Relaxed structures from a DFT study of interstitial O near the interface of amorphous SiO2 on amorphous InGaZnO4

They can include metastable forms and reference structures, such as a clean host or a free molecule. Learned potentials proposed many of the starting structures, and made any amorphous part.

A periodic cell (Ga20In20O151Si35Zn20, charge +1, net moment 1 μB), relaxed in r2SCAN:
246
Lattice="11 0 0 0 11 0 0 0 26.3236" pbc="T T T"
O 6.88 4.524 0.059
O 4.725 10.278 0.098
O 7.587 9.956 0.248
Si 9.276 10.053 0.159
O 9.749 0.531 0.418
O 6.711 1.878 0.427
O 1.521 7.478 0.535
Zn 8.84 2.134 0.607
O 4.629 3.733 0.577
Zn 0.422 5.788 0.613
Ga 6.252 0.155 0.763
O 2.144 2.492 0.761
O 2.073 10.412 0.836
In 5.384 5.791 0.918
O 9.513 6.041 1.003
O 6.586 7.483 1.202
O 9.967 9.048 1.259
In 8.581 7.564 1.929
Ga 0.905 8.724 1.918
Zn 3.009 3.871 1.982
In 1.899 0.991 2.223
O 9.083 3.207 2.193
O 1.07 4.731 2.211
O 6.047 10.793 2.533
O 4.318 5.398 2.691
Zn 4.62 9.37 2.709
O 2.719 8.452 2.845
Ga 10.715 3.6 2.888
O 10.978 7.472 3.114
O 6.034 2.845 3.192
O 0.739 10.248 3.173
O 0.494 2.025 3.398
O 3.51 10.93 3.354
O 3.177 2.545 3.462
Zn 7.884 2.466 3.467
Zn 3.684 6.988 3.744
O 8.158 8.541 3.72
Ga 5.585 4.521 3.788
O 7.049 5.64 3.923
Zn 0.825 5.906 3.904
Zn 7.409 10.288 3.888
In 5.041 1.212 4.019
Ga 2.256 9.822 4.166
O 8.571 0.821 4.251
O 5.145 8.223 4.275
O 10.387 4.522 4.527
In 10.654 0.603 4.697
In 9.973 8.17 4.807
O 2.436 6.139 4.945
Zn 6.84 7.403 4.897
Ga 2.568 2.215 5.174
O 6.177 10.909 5.317
O 1.767 0.573 5.442
In 8.433 4.941 5.376
O 4.806 4.604 5.458
O 7.308 3.166 5.62
O 2.686 9.01 5.727
O 10.61 9.823 5.787
O 4.275 1.899 5.942
O 8.614 6.954 5.901
Zn 5.033 9.317 5.971
O 0.205 6.99 6.126
O 10.089 1.873 6.333
O 1.895 3.556 6.311
Ga 3.191 4.993 6.281
In 7.909 1.232 6.366
Zn 10.885 3.658 6.353
Ga 1.908 7.522 6.511
Ga 5.67 3.519 6.74
O 6.235 7.953 6.939
O 9.443 4.761 7.314
In 2.054 10.491 7.268
O 3.034 6.392 7.45
Ga 10.011 6.62 7.527
O 8.227 10.508 7.468
O 4.282 10.166 7.591
Ga 4.568 0.983 7.657
O 6.177 1.862 7.673
O 6.59 4.905 7.727
Zn 10.091 9.821 7.662
O 4.03 3.914 7.885
Ga 7.549 8.845 7.858
O 1.579 8.619 8.18
O 2.817 1.268 8.299
Zn 10.378 1.657 8.328
O 9.228 8.125 8.332
Ga 2.403 3.064 8.401
Zn 5.685 6.631 8.354
O 0.377 0.021 8.451
O 8.512 2.212 8.563
Ga 8 4.033 8.602
O 0.569 3.25 8.732
O 0.362 6.144 8.802
In 2.293 6.955 9.394
Ga 6.885 1.474 9.519
O 4.364 7.654 9.47
O 6.869 9.14 9.568
O 5.125 0.707 9.748
Ga 10.803 4.649 9.7
In 4.798 9.619 9.747
Zn 4.858 4.135 9.769
Zn 0.95 9.627 9.946
O 6.631 3.313 10.011
O 8.959 4.903 9.955
O 3.137 3.088 10.217
O 6.33 6.199 10.4
O 3.546 5.581 10.549
In 3.093 1.123 10.745
O 2.86 10.097 10.7
O 10.278 10.299 10.718
In 8.427 9.44 10.863
O 7.77 0.781 11.053
O 1.413 8.017 11.092
Ga 7.967 5.938 11.17
O 0.617 5.002 11.318
Ga 4.802 6.787 11.272
O 9.896 2.646 11.398
Zn 2.476 4.3 11.547
Ga 10.478 0.902 11.621
O 9.024 7.362 11.642
O 1.235 1.446 11.8
In 7.883 2.868 11.802
O 4.789 8.539 12.022
In 0.201 6.907 12.357
O 5.789 2.653 12.486
O 7.625 4.807 12.587
Zn 10.887 3.816 12.699
In 2.724 8.978 12.688
O 3.637 1.117 12.835
O 7.562 9.431 12.768
O 4.556 5.824 13.065
O 9.935 0.075 13.268
Zn 7.895 0.306 13.268
Si 5.075 1.499 13.435
O 2.402 4.294 13.437
O 2.196 6.99 13.445
Ga 5.782 9.195 13.524
O 5.933 0.153 13.603
O 10.307 5.499 13.632
Zn 8.547 7.926 13.589
O 10.451 8.436 13.661
In 1.756 1.504 13.836
In 5.97 4.421 13.828
O 1.37 10.276 13.779
O 8.258 2.132 13.886
Si 3.093 5.699 13.898
Si 10.798 9.948 14.095
O 10.932 2.59 14.191
O 6.67 7.794 14.463
O 4.089 9.259 14.482
O 5.105 2.608 14.643
Si 9.462 2.53 14.92
Si 9.799 5.444 15.166
O 9.095 4.024 15.44
O 8.699 6.655 15.377
O 2.715 1.873 15.549
O 6.399 5.311 15.549
O 3.464 5.675 15.478
O 10.341 10.108 15.645
Si 7.052 6.746 15.66
O 0.052 5.628 16.145
Si 4.096 9.659 16.076
O 9.594 1.571 16.2
O 5.384 10.619 16.261
O 2.772 10.449 16.563
O 7.896 10.689 16.571
Si 9.479 0.032 16.658
Si 2.686 1.042 16.912
O 4.463 3.73 16.998
Si 3.621 5.102 16.992
O 4.306 8.401 17.04
O 6.725 7.349 17.116
Si 6.512 0.173 17.269
O 6.357 1.79 17.372
O 1.228 1.448 17.576
O 2.124 4.878 17.597
Si 0.598 5.428 17.644
Si 5.024 2.548 17.934
Si 5.301 7.461 17.9
O 3.855 1.422 17.965
O 4.473 6.08 17.974
O 9.975 10.771 18.163
O 0.574 6.912 18.3
O 10.605 4.45 18.485
O 6.39 10.554 18.758
O 1.303 0.851 18.929
Si 10.708 0.648 19.299
O 5.718 8.073 19.346
O 9.891 2.038 19.405
O 5.375 3.122 19.406
O 2.581 8.079 19.608
Si 1.166 7.298 19.74
Si 10.288 3.554 19.797
Si 5.831 9.6 19.93
O 4.307 9.957 20.354
O 3.085 3.823 20.467
O 1.414 5.928 20.546
O 0.15 8.263 20.552
O 0.605 3.443 20.711
Si 4.676 3.813 20.68
O 9.108 4.189 20.735
O 10.837 10.877 20.697
O 5.11 5.368 20.854
Si 3.272 8.838 20.87
Si 1.764 4.466 21.11
O 6.707 9.764 21.269
Si 0.498 9.593 21.423
O 2.1 9.634 21.65
O 3.975 7.683 21.792
O 5.013 2.989 22.025
Si 4.921 6.401 22.083
Si 8.817 3.96 22.314
O 6.41 6.906 22.413
O 7.578 2.963 22.532
O 1.895 4.65 22.706
Si 6.773 10.334 22.803
O 6.1 0.802 22.928
O 8.815 7.96 22.896
O 10.861 9.553 22.888
Si 6.139 2.403 23.016
O 10.166 3.439 23.031
O 8.456 5.356 23.115
O 8.367 10.539 23.105
Si 7.746 6.829 23.271
O 4.32 5.549 23.351
Si 9.397 9.36 23.491
Si 2.876 5.034 23.916
O 6.106 9.332 23.86
O 5.8 2.898 24.529
Si 10.556 3.423 24.607
O 2.31 6.328 24.733
O 2.945 3.681 24.825
O 0.717 2.329 24.857
O 7.454 6.873 24.876
O 2.809 9.07 25.092
O 9.594 9.305 25.083
O 2.974 0.906 25.161
O 10.886 4.91 25.215
O 9.112 3.15 25.337
Si 2.227 2.351 25.463
In 8.681 5.252 25.643
Si 2.715 7.555 25.716
In 6.14 8.454 25.677
Si 3.124 10.454 25.921
Si 5.944 3.199 26.112
O 4.269 7.257 26.193

A periodic cell (Ga20In20O151Si35Zn20), relaxed in r2SCAN:
246
Lattice="11 0 0 0 11 0 0 0 26.3236" pbc="T T T"
O 6.848 4.516 0.044
Si 9.315 10.031 0.121
O 4.751 10.228 0.123
O 7.621 9.882 0.186
O 6.745 1.82 0.407
O 9.745 0.508 0.452
O 1.512 7.421 0.47
Zn 8.85 2.123 0.598
O 4.65 3.619 0.603
Zn 0.38 5.758 0.644
Ga 6.309 0.089 0.766
O 2.126 2.384 0.782
In 5.268 5.728 0.846
O 2.096 10.333 0.906
O 9.46 6.035 0.999
O 6.482 7.444 1.118
O 9.979 8.986 1.198
In 8.487 7.575 1.849
Ga 0.932 8.663 1.907
Zn 2.981 3.801 1.983
O 9.045 3.186 2.191
O 1.044 4.667 2.195
In 1.902 0.927 2.292
O 6.083 10.728 2.526
O 4.287 5.337 2.663
Zn 4.661 9.304 2.724
O 2.747 8.382 2.822
Ga 10.685 3.548 2.888
O 0.027 7.41 3.083
O 6.006 2.78 3.179
O 0.744 10.168 3.184
O 0.432 1.953 3.362
O 3.537 10.853 3.367
Zn 7.865 2.431 3.487
O 3.129 2.472 3.467
O 8.15 8.494 3.665
Ga 5.564 4.463 3.766
Zn 3.685 6.922 3.756
O 7.019 5.583 3.915
Zn 0.822 5.839 3.924
Zn 7.425 10.241 3.914
In 5.048 1.148 4.04
Ga 2.273 9.74 4.158
O 8.564 0.784 4.263
O 5.148 8.153 4.287
O 10.373 4.472 4.52
In 10.648 0.548 4.702
In 9.976 8.11 4.745
O 2.439 6.074 4.946
Zn 6.841 7.348 4.905
Ga 2.564 2.159 5.208
O 6.173 10.831 5.314
O 1.756 0.509 5.42
O 4.779 4.526 5.439
In 8.409 4.892 5.377
O 7.303 3.104 5.586
O 2.679 8.947 5.724
O 8.61 6.912 5.841
O 10.542 9.766 5.766
O 4.267 1.839 5.936
Zn 5.037 9.259 5.997
O 0.205 6.947 6.088
O 10.121 1.814 6.339
O 1.879 3.516 6.303
Ga 3.184 4.935 6.299
In 7.94 1.199 6.387
Zn 10.877 3.608 6.357
Ga 1.901 7.471 6.524
Ga 5.657 3.471 6.736
O 6.235 7.902 6.964
O 9.453 4.732 7.292
In 2.023 10.441 7.27
O 3.041 6.349 7.453
Ga 10.011 6.583 7.492
O 8.186 10.474 7.518
O 6.149 1.795 7.623
Zn 10.055 9.765 7.645
O 4.256 10.107 7.594
Ga 4.521 0.93 7.686
O 6.605 4.88 7.655
O 4.022 3.864 7.9
Ga 7.529 8.798 7.913
O 2.755 1.228 8.224
O 1.569 8.572 8.169
O 9.221 8.068 8.288
Zn 10.369 1.611 8.368
Ga 2.399 3.003 8.444
Zn 5.672 6.571 8.375
O 8.503 2.194 8.471
O 0.33 10.946 8.464
Ga 7.974 4.003 8.603
O 0.56 3.21 8.755
O 0.377 6.113 8.76
Ga 6.838 1.443 9.419
In 2.291 6.93 9.402
O 4.356 7.604 9.494
O 6.854 9.056 9.625
O 5.047 0.685 9.7
Ga 10.782 4.644 9.657
Zn 4.846 4.077 9.839
In 4.774 9.582 9.765
O 6.633 3.277 9.928
O 8.95 4.887 9.927
Zn 0.926 9.626 9.984
O 3.133 3.02 10.242
O 6.282 6.076 10.42
O 3.487 5.535 10.582
O 2.844 10.098 10.74
O 7.678 0.682 10.871
In 8.37 9.621 10.917
O 10.319 10.321 10.859
In 3.141 1.107 10.961
O 1.387 7.986 11.076
Ga 7.931 5.833 11.211
O 0.542 4.962 11.317
Ga 4.782 6.713 11.312
O 9.772 2.514 11.41
Zn 2.367 4.247 11.529
O 8.964 7.291 11.657
Ga 10.579 0.893 11.821
In 7.742 2.652 11.813
O 1.277 1.597 11.958
O 4.772 8.492 12.027
In 0.139 6.9 12.335
O 5.712 2.51 12.351
Zn 10.574 3.833 12.602
O 7.617 4.638 12.585
In 2.7 8.925 12.713
O 7.588 9.472 12.845
O 3.604 1.102 13.045
O 4.576 5.716 13.073
O 9.928 0.06 13.405
O 2.193 6.863 13.38
Si 5.105 1.531 13.529
O 2.46 4.165 13.46
Zn 8.514 7.88 13.546
Ga 5.763 9.193 13.512
O 5.934 0.132 13.647
O 10.242 5.497 13.634
Zn 7.912 0.206 13.741
O 10.411 8.389 13.679
O 1.375 10.161 13.739
In 5.958 4.211 13.889
Si 3.121 5.622 13.888
In 1.908 2.028 13.985
O 8.221 2.107 14.011
O 10.865 2.691 14.133
Si 10.841 9.885 14.125
O 6.626 7.73 14.377
O 4.08 9.225 14.486
O 5.083 2.526 14.778
Si 9.475 2.556 14.967
Si 9.764 5.461 15.178
O 8.651 6.651 15.389
O 9.103 4.034 15.536
O 6.365 5.28 15.536
O 3.425 5.653 15.479
Si 6.996 6.72 15.604
O 10.384 10.026 15.692
O 2.09 2.028 15.972
O 0.041 5.717 16.12
Si 4.055 9.7 16.053
O 9.742 1.557 16.205
O 5.387 10.59 16.262
O 7.905 10.783 16.401
O 2.75 10.533 16.483
Si 9.512 0.013 16.621
Si 3.594 5.128 17.006
O 6.652 7.406 17.024
Si 2.473 1.011 17.133
O 4.399 3.753 17.063
O 4.212 8.457 17.059
Si 6.53 0.2 17.201
O 6.321 1.796 17.351
O 2.093 4.963 17.622
Si 0.578 5.525 17.619
Si 5.258 7.515 17.848
Si 4.978 2.534 17.919
O 3.797 1.429 17.994
O 4.45 6.128 17.961
O 1.276 0.913 18.222
O 9.909 10.765 18.157
O 0.552 7 18.295
O 10.586 4.552 18.459
O 6.531 10.557 18.689
Si 10.909 0.704 19.028
O 10.081 2.075 19.268
O 5.733 8.119 19.285
O 5.408 3.091 19.392
O 2.584 8.194 19.533
Si 10.357 3.585 19.732
Si 1.185 7.394 19.712
Si 5.877 9.65 19.848
O 4.343 10.066 20.207
O 0.219 0.013 20.445
O 3.172 3.943 20.41
O 1.484 6.04 20.54
O 0.19 8.362 20.543
O 0.687 3.531 20.637
Si 4.763 3.869 20.637
O 9.155 4.132 20.694
O 5.254 5.415 20.771
Si 3.337 8.938 20.768
Si 1.836 4.553 21.044
O 6.697 9.784 21.228
Si 0.604 9.729 21.329
O 4.12 7.792 21.615
O 2.195 9.662 21.654
Si 5.05 6.516 21.937
O 5.077 3.093 22.017
Si 8.869 3.95 22.276
O 6.537 6.993 22.312
O 7.639 2.948 22.509
O 1.97 4.665 22.652
O 10.833 9.819 22.726
O 6.072 0.829 22.849
Si 6.732 10.352 22.764
O 8.94 7.997 22.873
Si 6.178 2.426 22.985
O 10.214 3.45 23.019
O 8.512 5.374 23.027
O 8.315 10.552 23.104
O 4.343 5.764 23.212
Si 7.852 6.864 23.201
Si 9.445 9.45 23.423
Si 2.85 5.425 23.742
O 6.038 9.359 23.814
O 2.151 6.751 24.325
O 5.906 2.882 24.515
Si 10.56 3.457 24.607
O 3.226 3.16 24.705
O 7.502 6.892 24.798
O 0.7 2.353 24.893
O 9.717 9.402 25.006
O 2.855 4.514 25.126
O 2.814 9.107 25.084
O 2.891 0.746 25.156
O 10.857 4.952 25.201
O 9.114 3.157 25.326
Si 2.179 2.159 25.507
In 8.646 5.248 25.633
Si 2.647 7.592 25.613
In 6.091 8.41 25.594
O 4.186 7.148 26.029
Si 3.144 10.389 25.995
Si 5.965 3.145 26.109

A periodic cell (Ga20In20O151Si35Zn20, charge +1, net moment 1 μB), relaxed in HSE06:
246
Lattice="11 0 0 0 11 0 0 0 26.3236" pbc="T T T"
O 6.877 4.574 0.02
Si 9.312 10.104 0.087
O 7.624 9.999 0.173
O 9.759 0.583 0.354
O 6.711 1.923 0.401
O 4.634 3.801 0.537
O 1.56 7.522 0.535
Zn 8.839 2.173 0.583
Zn 0.454 5.83 0.614
Ga 6.272 0.186 0.723
O 2.166 2.53 0.711
O 2.17 10.494 0.814
In 5.412 5.828 0.957
O 9.556 6.072 1.021
O 6.704 7.456 1.107
O 9.999 9.082 1.166
In 8.658 7.626 1.915
Ga 0.923 8.737 1.945
Zn 2.987 3.903 1.992
In 1.91 1.033 2.203
O 9.046 3.244 2.166
O 1.049 4.752 2.2
O 6.038 10.793 2.474
O 4.314 5.421 2.685
Zn 4.601 9.409 2.757
Ga 10.681 3.626 2.866
O 2.698 8.485 2.858
O 10.941 7.505 3.099
O 0.743 10.28 3.117
O 5.984 2.854 3.181
O 0.428 2.019 3.298
O 3.115 2.548 3.435
O 3.505 10.957 3.361
Zn 7.851 2.517 3.465
O 8.159 8.574 3.675
Ga 5.547 4.519 3.811
Zn 3.646 7.01 3.764
O 7.008 5.625 3.928
Zn 0.778 5.923 3.925
Zn 7.401 10.322 3.858
In 5.033 1.22 4.019
O 8.546 0.861 4.234
Ga 2.224 9.884 4.177
O 5.13 8.222 4.265
O 10.343 4.538 4.497
In 10.627 0.639 4.649
In 9.941 8.189 4.805
O 2.404 6.15 4.943
Zn 6.829 7.407 4.866
Ga 2.551 2.218 5.172
O 6.15 10.901 5.265
O 1.731 0.574 5.391
In 8.399 4.957 5.388
O 4.75 4.593 5.465
O 7.285 3.18 5.585
O 2.62 9.027 5.717
O 10.566 9.862 5.725
O 8.584 6.968 5.839
O 4.248 1.899 5.901
Zn 5.045 9.325 5.974
O 0.182 7.027 6.112
O 1.857 3.573 6.248
O 10.099 1.879 6.301
Zn 10.866 3.671 6.332
Ga 3.136 4.988 6.292
In 7.924 1.273 6.356
Ga 1.885 7.542 6.527
Ga 5.632 3.532 6.746
O 6.221 7.955 6.948
O 9.444 4.798 7.289
In 1.985 10.498 7.253
O 8.17 10.519 7.427
O 2.985 6.388 7.452
Ga 10.009 6.637 7.519
Ga 4.496 0.981 7.638
O 6.12 1.847 7.603
Zn 10.035 9.847 7.601
O 4.24 10.161 7.56
O 6.584 4.914 7.68
O 3.982 3.899 7.903
Ga 7.523 8.857 7.866
O 2.737 1.27 8.166
O 1.586 8.632 8.192
Zn 10.358 1.671 8.332
O 9.213 8.143 8.26
O 8.476 2.23 8.439
Zn 5.7 6.631 8.386
Ga 2.39 3.024 8.466
O 0.309 10.998 8.45
Ga 7.961 4.031 8.597
O 0.558 3.264 8.735
O 0.355 6.174 8.797
Ga 6.795 1.487 9.397
In 2.293 6.968 9.403
O 4.356 7.637 9.5
O 6.835 9.127 9.569
O 5.021 0.716 9.673
Ga 10.781 4.682 9.658
In 4.741 9.622 9.688
Zn 4.823 4.09 9.822
O 6.616 3.305 9.928
O 8.948 4.87 9.932
Zn 0.925 9.634 9.98
O 3.119 3.011 10.256
O 6.303 6.134 10.43
O 3.496 5.557 10.57
O 2.86 10.116 10.741
O 7.664 0.721 10.826
In 8.343 9.686 10.85
O 10.303 10.327 10.843
In 3.167 1.112 11.002
O 1.395 7.985 11.099
Ga 7.937 5.827 11.213
O 0.539 4.954 11.324
Ga 4.787 6.73 11.308
O 9.779 2.485 11.438
Zn 2.376 4.278 11.524
O 9 7.247 11.662
Ga 10.596 0.873 11.835
In 7.75 2.662 11.789
O 1.292 1.563 11.989
O 4.745 8.467 12.072
In 0.134 6.882 12.338
O 5.744 2.485 12.363
Zn 10.585 3.806 12.613
O 7.61 4.625 12.576
In 2.699 8.892 12.717
O 7.559 9.467 12.756
O 3.629 1.129 13.073
O 4.58 5.696 13.074
O 9.945 0.018 13.406
O 2.196 6.84 13.39
O 2.471 4.155 13.46
Zn 8.517 7.906 13.493
Ga 5.761 9.181 13.519
Si 5.141 1.528 13.55
O 10.246 5.464 13.647
O 5.94 0.113 13.675
Zn 7.918 0.19 13.65
O 10.406 8.356 13.694
O 1.382 10.098 13.761
In 5.976 4.216 13.886
Si 3.133 5.609 13.888
In 1.925 2.047 13.983
O 8.244 2.067 13.989
Si 10.846 9.846 14.134
O 10.876 2.662 14.16
O 6.716 7.783 14.415
O 4.101 9.188 14.528
O 5.148 2.532 14.788
Si 9.474 2.509 14.963
Si 9.759 5.404 15.178
O 8.689 6.604 15.447
O 9.087 3.982 15.537
O 6.357 5.323 15.512
O 3.43 5.634 15.483
Si 7.045 6.73 15.62
O 10.364 9.992 15.694
O 2.136 1.984 15.958
O 0.054 5.588 16.123
Si 4.074 9.667 16.083
O 9.712 1.514 16.217
O 5.376 10.597 16.291
O 2.757 10.48 16.527
O 7.894 10.726 16.509
Si 9.496 10.969 16.629
Si 3.641 5.121 16.999
O 6.699 7.398 17.05
Si 2.5 0.977 17.12
O 4.412 3.73 17.07
O 4.256 8.446 17.114
Si 6.511 0.166 17.255
O 6.336 1.77 17.407
Si 0.622 5.485 17.597
O 2.145 4.983 17.652
Si 4.979 2.507 17.921
Si 5.309 7.489 17.869
O 3.8 1.407 18.006
O 4.507 6.098 17.962
O 1.294 0.934 18.21
O 9.945 10.715 18.157
O 0.487 6.963 18.253
O 10.706 4.46 18.51
O 6.431 10.532 18.744
Si 10.967 0.607 19.014
O 5.765 8.055 19.329
O 10.14 1.982 19.355
O 5.36 3.064 19.408
O 2.54 8.022 19.599
Si 10.253 3.512 19.683
Si 1.076 7.355 19.683
Si 5.844 9.584 19.899
O 4.296 9.887 20.306
O 0.331 10.91 20.404
O 3.153 4.02 20.455
O 1.209 5.937 20.48
O 0.11 8.318 20.529
Si 4.758 3.814 20.672
O 9.149 4.074 20.684
O 0.713 3.478 20.765
Si 3.305 8.744 20.844
O 5.317 5.314 20.886
Si 1.911 4.7 21.142
Si 0.6 9.643 21.343
O 6.677 9.791 21.255
O 0.942 2.365 21.458
O 4.017 7.56 21.7
O 2.162 9.469 21.721
O 4.972 2.964 22.019
Si 5.049 6.378 22.074
Si 8.809 3.965 22.286
O 6.484 6.987 22.406
O 7.547 3.008 22.503
O 1.956 4.851 22.706
O 10.823 9.819 22.717
O 8.908 8.041 22.825
Si 6.752 10.354 22.785
O 6.078 0.82 22.924
O 8.525 5.426 22.919
Si 6.119 2.414 23.016
O 10.17 3.466 22.998
O 8.338 10.605 23.058
Si 7.862 6.888 23.203
O 4.418 5.551 23.344
Si 9.425 9.474 23.406
O 6.128 9.332 23.837
Si 2.975 5.096 23.95
O 5.805 2.93 24.513
Si 10.561 3.493 24.591
O 0.728 2.405 24.812
O 2.967 3.698 24.753
O 2.421 6.368 24.774
O 7.598 6.899 24.804
O 9.67 9.414 24.985
O 2.97 0.948 25.082
O 2.84 9.111 25.083
O 10.89 4.98 25.172
O 9.121 3.225 25.311
Si 2.238 2.383 25.425
In 8.697 5.303 25.701
In 6.213 8.47 25.653
Si 2.776 7.621 25.752
Si 3.174 10.516 25.877
Si 5.947 3.246 26.098
O 4.325 7.331 26.236
O 4.782 10.354 26.3

A periodic cell (Ga20In20O151Si35Zn20), relaxed in HSE06:
246
Lattice="11 0 0 0 11 0 0 0 26.3236" pbc="T T T"
O 6.834 4.522 0.028
Si 9.306 10.034 0.1
O 4.752 10.248 0.075
O 7.615 9.884 0.182
O 9.732 0.51 0.416
O 6.726 1.825 0.405
O 1.52 7.429 0.48
Zn 8.841 2.125 0.569
O 4.646 3.631 0.594
Zn 0.36 5.775 0.642
Ga 6.293 0.09 0.749
O 2.122 2.368 0.774
In 5.264 5.728 0.841
O 2.127 10.34 0.91
O 9.44 6.054 0.995
O 6.496 7.428 1.072
O 9.972 8.997 1.178
In 8.478 7.611 1.81
Ga 0.948 8.666 1.917
Zn 2.973 3.791 1.978
O 9.046 3.169 2.179
O 1.024 4.661 2.188
In 1.9 0.924 2.288
O 6.061 10.724 2.507
O 4.295 5.338 2.659
O 2.745 8.392 2.84
Zn 4.64 9.318 2.757
Ga 10.678 3.537 2.882
O 0.035 7.42 3.084
O 5.986 2.769 3.207
O 0.748 10.175 3.166
O 0.417 1.937 3.347
O 3.521 10.863 3.393
Zn 7.852 2.432 3.466
O 3.103 2.466 3.465
O 8.146 8.499 3.633
Ga 5.544 4.453 3.779
Zn 3.672 6.92 3.764
O 7.001 5.556 3.928
Zn 0.814 5.833 3.912
Zn 7.418 10.252 3.895
In 5.036 1.141 4.05
Ga 2.251 9.753 4.173
O 8.549 0.797 4.266
O 5.141 8.147 4.298
O 10.358 4.463 4.51
In 10.63 0.555 4.692
In 9.958 8.097 4.726
Zn 6.84 7.34 4.872
O 2.424 6.07 4.95
Ga 2.548 2.143 5.205
O 6.164 10.829 5.298
O 1.727 0.5 5.424
O 4.756 4.514 5.449
In 8.409 4.893 5.367
O 7.298 3.122 5.606
O 2.645 8.949 5.733
O 10.504 9.765 5.713
O 8.597 6.908 5.803
O 4.244 1.819 5.923
Zn 5.054 9.26 6.007
O 0.188 6.965 6.091
O 10.105 1.812 6.332
O 1.864 3.507 6.285
Ga 3.158 4.925 6.303
In 7.932 1.218 6.382
Zn 10.864 3.607 6.352
Ga 1.884 7.47 6.531
Ga 5.655 3.489 6.746
O 6.244 7.918 6.987
O 9.441 4.75 7.284
In 2.013 10.437 7.274
O 2.999 6.332 7.46
Ga 10.01 6.587 7.494
O 8.184 10.49 7.49
O 6.125 1.805 7.616
Zn 10.047 9.768 7.594
O 4.246 10.115 7.591
Ga 4.5 0.937 7.671
O 6.585 4.88 7.683
O 3.994 3.846 7.9
Ga 7.531 8.827 7.917
O 2.737 1.222 8.2
O 1.576 8.575 8.181
O 9.213 8.077 8.257
Zn 10.354 1.608 8.361
Zn 5.705 6.598 8.405
O 8.481 2.203 8.461
Ga 2.382 2.985 8.454
O 0.312 10.931 8.451
Ga 7.965 4.006 8.604
O 0.549 3.216 8.749
O 0.368 6.123 8.769
Ga 6.802 1.469 9.411
In 2.292 6.937 9.405
O 4.351 7.617 9.507
O 6.853 9.105 9.623
O 5.025 0.691 9.692
Ga 10.783 4.651 9.658
In 4.756 9.594 9.742
Zn 4.819 4.056 9.824
O 6.617 3.289 9.933
O 8.95 4.869 9.928
Zn 0.91 9.62 9.995
O 3.108 2.997 10.25
O 6.309 6.127 10.43
O 3.505 5.533 10.571
O 7.658 0.715 10.848
O 2.851 10.103 10.755
In 8.345 9.696 10.917
O 10.305 10.341 10.868
In 3.147 1.101 11.004
O 1.389 7.973 11.087
Ga 7.944 5.824 11.215
O 0.54 4.955 11.319
Ga 4.791 6.716 11.313
O 9.777 2.489 11.445
Zn 2.372 4.263 11.525
O 8.991 7.254 11.677
In 7.75 2.644 11.816
Ga 10.596 0.884 11.869
O 1.292 1.574 12.003
O 4.763 8.477 12.051
In 0.136 6.892 12.344
O 5.735 2.5 12.361
Zn 10.577 3.825 12.614
O 7.615 4.621 12.574
In 2.706 8.9 12.722
O 7.586 9.48 12.831
O 3.623 1.13 13.069
O 4.586 5.704 13.071
O 9.942 0.03 13.434
O 2.209 6.85 13.378
Si 5.132 1.536 13.544
O 2.478 4.164 13.459
Zn 8.52 7.886 13.53
Ga 5.768 9.19 13.518
O 10.26 5.483 13.65
O 5.945 0.131 13.665
O 10.414 8.368 13.698
Zn 7.922 0.192 13.796
O 1.383 10.108 13.752
In 5.976 4.217 13.888
Si 3.138 5.617 13.89
In 1.933 2.061 14.006
O 8.252 2.094 14.018
O 10.885 2.683 14.146
Si 10.853 9.855 14.149
O 6.665 7.752 14.397
O 4.1 9.228 14.499
O 5.125 2.54 14.78
Si 9.497 2.544 14.977
Si 9.78 5.448 15.189
O 8.671 6.634 15.401
O 9.126 4.019 15.547
O 6.377 5.296 15.518
O 3.438 5.643 15.478
Si 7.024 6.722 15.611
O 10.391 10.003 15.712
O 2.113 2.006 15.981
O 0.054 5.709 16.129
Si 4.08 9.697 16.063
O 9.766 1.54 16.209
O 5.405 10.594 16.278
O 7.92 10.792 16.419
O 2.776 10.521 16.503
Si 9.529 0.003 16.636
Si 3.608 5.132 17.008
O 6.681 7.395 17.035
Si 2.491 0.998 17.145
O 4.401 3.752 17.074
O 4.246 8.452 17.059
Si 6.542 0.205 17.218
O 6.327 1.798 17.372
O 2.109 4.985 17.625
Si 0.589 5.529 17.626
Si 5.287 7.51 17.848
Si 4.982 2.535 17.931
O 3.808 1.428 18.006
O 4.474 6.128 17.954
O 1.295 0.895 18.229
O 9.927 10.758 18.169
O 0.545 7.003 18.299
O 10.608 4.548 18.464
O 6.544 10.559 18.7
Si 10.929 0.697 19.034
O 10.109 2.07 19.262
O 5.754 8.119 19.282
O 5.403 3.094 19.401
O 2.578 8.193 19.531
Si 10.37 3.579 19.73
Si 1.18 7.397 19.713
Si 5.884 9.647 19.848
O 4.348 10.054 20.197
O 3.172 3.957 20.424
O 0.236 0.014 20.453
O 1.475 6.043 20.536
O 0.193 8.368 20.545
O 0.69 3.536 20.646
Si 4.76 3.867 20.646
O 9.154 4.109 20.677
O 5.264 5.407 20.782
Si 3.34 8.932 20.759
Si 1.833 4.564 21.047
O 6.696 9.789 21.226
Si 0.616 9.728 21.332
O 4.123 7.785 21.598
O 2.205 9.655 21.652
Si 5.052 6.516 21.933
O 5.072 3.082 22.018
Si 8.865 3.951 22.258
O 6.532 7 22.312
O 7.63 2.961 22.507
O 1.964 4.688 22.651
O 10.845 9.815 22.727
O 6.086 0.831 22.85
O 8.941 8.004 22.85
Si 6.746 10.357 22.756
Si 6.178 2.426 22.983
O 10.204 3.455 23.012
O 8.518 5.385 22.977
O 8.33 10.557 23.077
O 4.337 5.777 23.207
Si 7.862 6.864 23.175
Si 9.448 9.45 23.405
Si 2.85 5.434 23.742
O 6.065 9.365 23.812
O 2.153 6.748 24.343
O 5.897 2.877 24.511
Si 10.543 3.477 24.598
O 3.199 3.161 24.703
O 7.521 6.885 24.773
O 0.676 2.373 24.901
O 9.697 9.396 24.989
O 2.853 0.742 25.134
O 2.865 4.496 25.103
O 2.807 9.107 25.084
O 10.833 4.967 25.195
O 9.099 3.184 25.315
Si 2.157 2.155 25.499
In 8.634 5.26 25.639
Si 2.65 7.597 25.622
In 6.102 8.404 25.572
O 4.187 7.152 26.034
Si 3.143 10.397 25.978
Si 5.956 3.149 26.1
